Relaxed structures: Fm-3m PbF2(110) on Imma MgB7(010)

2 cells of PbF2(110) on 1 of MgB7(010), with [001] along [100]; the film is strained by +1.0% and −2.9% in the plane and +1.1% along its normal. The learned potential PET-MAD placed the film on the substrate, for up to three pairs of terminations. DFT then relaxed up to 6 Å on each side of the interface, with the rest of the substrate held and the rest of the film rigid, and the same atoms of each slab alone.

The interface (112 B, 36 F, 16 Mg and 18 Pb atoms), relaxed in r2SCAN+rVV10:
182
Lattice="5.9545 0 0 0 8.0925 0 0 0 53.76" pbc="T T F"
Mg 4.498 1.989 7.178
Mg 5.935 5.217 7.649
B 5.944 7.854 8.092
B 3 4.261 8.162
B 0.029 3.065 8.404
B 2.958 0.984 8.55
B 4.498 0.346 8.947
B 1.458 0.353 8.943
B 0.026 1.389 8.85
B 2.97 2.672 8.853
B 1.521 3.699 8.948
B 4.454 3.698 8.978
B 2.051 5.392 9.14
B 3.911 5.39 9.151
B 0.949 6.776 9.164
B 5.014 6.773 9.171
B 0.932 1.325 10.435
B 5.027 1.327 10.447
B 2.05 2.719 10.447
B 3.91 2.719 10.466
B 1.515 4.409 10.61
B 4.447 4.406 10.625
B 1.471 7.732 10.611
B 4.482 7.734 10.617
B 2.979 5.47 10.662
B 0.001 6.676 10.676
B 0.002 4.97 11.296
B 2.977 7.168 11.3
B 0.001 0.204 11.512
B 2.977 3.841 11.513
Mg 2.977 1.097 12.379
Mg 0 2.95 12.379
Mg 1.489 6.069 12.379
Mg 4.466 6.069 12.379
B 0 0.198 13.25
B 2.977 3.848 13.25
B 0 4.98 13.506
B 2.977 7.159 13.506
B 2.977 5.473 14.122
B 0 6.666 14.122
B 1.506 4.408 14.168
B 4.448 4.408 14.168
B 1.471 7.731 14.168
B 4.484 7.731 14.168
B 0.927 1.322 14.316
B 5.027 1.322 14.316
B 2.05 2.724 14.316
B 3.904 2.724 14.316
B 2.05 5.368 15.649
B 3.904 5.368 15.649
B 0.927 6.771 15.649
B 5.027 6.771 15.649
B 1.471 0.361 15.797
B 4.484 0.361 15.797
B 0 1.427 15.844
B 2.977 2.619 15.844
B 1.506 3.685 15.797
B 4.448 3.685 15.797
B 2.977 0.934 16.459
B 0 3.113 16.459
B 2.977 4.244 16.716
B 0 7.894 16.716
Mg 1.489 2.023 17.587
Mg 4.466 2.023 17.587
Mg 0 5.143 17.587
Mg 2.977 6.996 17.587
B 2.977 4.244 18.458
B 0 7.894 18.458
B 2.977 0.934 18.714
B 0 3.113 18.714
B 0 1.427 19.33
B 2.977 2.619 19.33
B 1.471 0.361 19.376
B 4.483 0.361 19.376
B 1.506 3.685 19.376
B 4.448 3.685 19.376
B 2.05 5.368 19.524
B 3.904 5.368 19.524
B 0.927 6.771 19.524
B 5.027 6.771 19.524
B 0.927 1.322 20.857
B 5.027 1.322 20.857
B 2.05 2.724 20.857
B 3.904 2.724 20.857
B 1.506 4.408 21.005
B 4.448 4.408 21.005
B 1.471 7.731 21.005
B 4.483 7.731 21.005
B 2.977 5.473 21.052
B 0 6.666 21.052
B 0 4.98 21.667
B 2.977 7.159 21.667
B 0 0.198 21.924
B 2.977 3.848 21.924
Mg 2.977 1.097 22.795
Mg 0 2.95 22.795
Mg 1.489 6.069 22.795
Mg 4.466 6.069 22.795
B 5.953 0.218 23.673
B 2.978 3.841 23.68
B 0.004 4.985 23.914
B 2.976 7.167 23.916
B 2.977 5.484 24.534
B 5.953 6.678 24.536
B 1.506 4.434 24.599
B 4.458 4.421 24.58
B 1.465 7.735 24.587
B 4.483 7.726 24.592
B 0.924 1.335 24.752
B 5.015 1.322 24.754
B 2.041 2.742 24.767
B 3.906 2.727 24.75
B 3.911 5.398 26.034
B 2.053 5.402 26.059
B 0.919 6.781 26.053
B 5.028 6.77 26.064
B 1.433 0.387 26.217
B 4.49 0.365 26.232
B 1.53 3.712 26.241
B 4.416 3.691 26.193
B 5.939 1.412 26.296
B 2.976 2.667 26.297
B 2.968 1.012 26.644
B 0.02 3.051 26.602
B 3 4.271 27.097
B 5.935 7.934 27.109
Mg 2.419 7.087 28.033
Pb 5.023 4.606 28.586
Mg 2.389 2.714 28.722
F 2.727 0.812 28.861
F 3.884 6.629 29.224
F 0.604 2.612 29.301
Pb 5.575 0.284 29.459
F 1.264 6.534 29.514
F 3.333 3.087 30.366
Pb 2.437 5.797 31.55
Pb 1.989 1.623 31.91
F 3.568 7.866 31.874
F 0.912 7.334 32.232
F 1.087 3.922 32.351
F 3.377 1.86 33.743
F 3.479 5.743 33.784
Pb 5.074 7.753 33.893
F 0.601 1.698 33.963
Pb 5.219 3.778 33.961
F 0.327 5.768 34.346
Pb 2.16 1.724 36.008
F 0.645 3.748 36.007
F 3.673 3.748 36.006
Pb 2.16 5.77 36.008
F 0.645 7.794 36.007
F 3.673 7.794 36.006
F 0.696 1.724 38.114
F 3.622 1.725 38.114
Pb 5.137 3.747 38.115
F 0.696 5.771 38.114
F 3.622 5.771 38.114
Pb 5.137 7.793 38.115
Pb 2.16 1.724 40.222
F 0.645 3.748 40.222
F 3.673 3.748 40.221
Pb 2.16 5.77 40.222
F 0.645 7.794 40.222
F 3.673 7.794 40.221
F 0.684 1.721 42.314
F 3.639 1.726 42.312
Pb 5.139 3.746 42.298
F 0.684 5.767 42.314
F 3.639 5.772 42.312
Pb 5.139 7.793 42.298
F 0.576 3.747 44.526
F 3.74 3.747 44.521
F 0.576 7.794 44.526
F 3.74 7.793 44.521
Pb 2.157 1.722 44.55
Pb 2.157 5.769 44.55
F 0.614 1.726 46.413
F 3.708 1.726 46.406
F 0.614 5.772 46.413
F 3.708 5.772 46.406
Pb 5.134 3.738 46.457
Pb 5.134 7.784 46.457

The strained slab of Fm-3m PbF2(110) alone (36 F and 18 Pb atoms), relaxed in r2SCAN+rVV10:
54
Lattice="5.9545 0 0 0 8.0925 0 0 0 30.24" pbc="T T F"
Pb 5.248 0.098 6.802
Pb 5.247 4.147 6.807
F 0.721 2.126 6.854
F 3.821 2.125 6.853
F 0.723 6.17 6.857
F 3.818 6.172 6.857
F 0.683 0.101 8.717
F 3.857 0.1 8.716
Pb 2.27 2.123 8.7
F 0.684 4.148 8.721
F 3.855 4.146 8.72
Pb 2.27 6.171 8.705
Pb 5.247 0.104 10.945
F 0.798 2.127 10.93
F 3.741 2.127 10.933
Pb 5.246 4.149 10.947
F 0.794 6.172 10.929
F 3.745 6.173 10.933
F 0.753 0.102 13.017
F 3.781 0.102 13.016
Pb 2.268 2.124 13.018
F 0.753 4.148 13.017
F 3.781 4.148 13.016
Pb 2.268 6.17 13.018
Pb 5.245 0.101 15.125
F 0.804 2.125 15.123
F 3.73 2.125 15.124
Pb 5.245 4.147 15.125
F 0.804 6.171 15.123
F 3.73 6.171 15.124
F 0.753 0.102 17.232
F 3.781 0.102 17.231
Pb 2.268 2.124 17.232
F 0.753 4.148 17.232
F 3.781 4.148 17.231
Pb 2.268 6.17 17.232
Pb 5.247 0.1 19.308
F 0.792 2.121 19.324
F 3.748 2.126 19.322
Pb 5.247 4.147 19.308
F 0.792 6.168 19.324
F 3.748 6.172 19.322
F 0.684 0.101 21.536
F 3.849 0.101 21.531
F 0.684 4.148 21.536
F 3.849 4.147 21.531
Pb 2.266 2.123 21.56
Pb 2.266 6.169 21.56
F 0.722 2.127 23.423
F 3.817 2.127 23.416
F 0.722 6.173 23.423
F 3.817 6.173 23.416
Pb 5.242 0.092 23.466
Pb 5.242 4.138 23.466
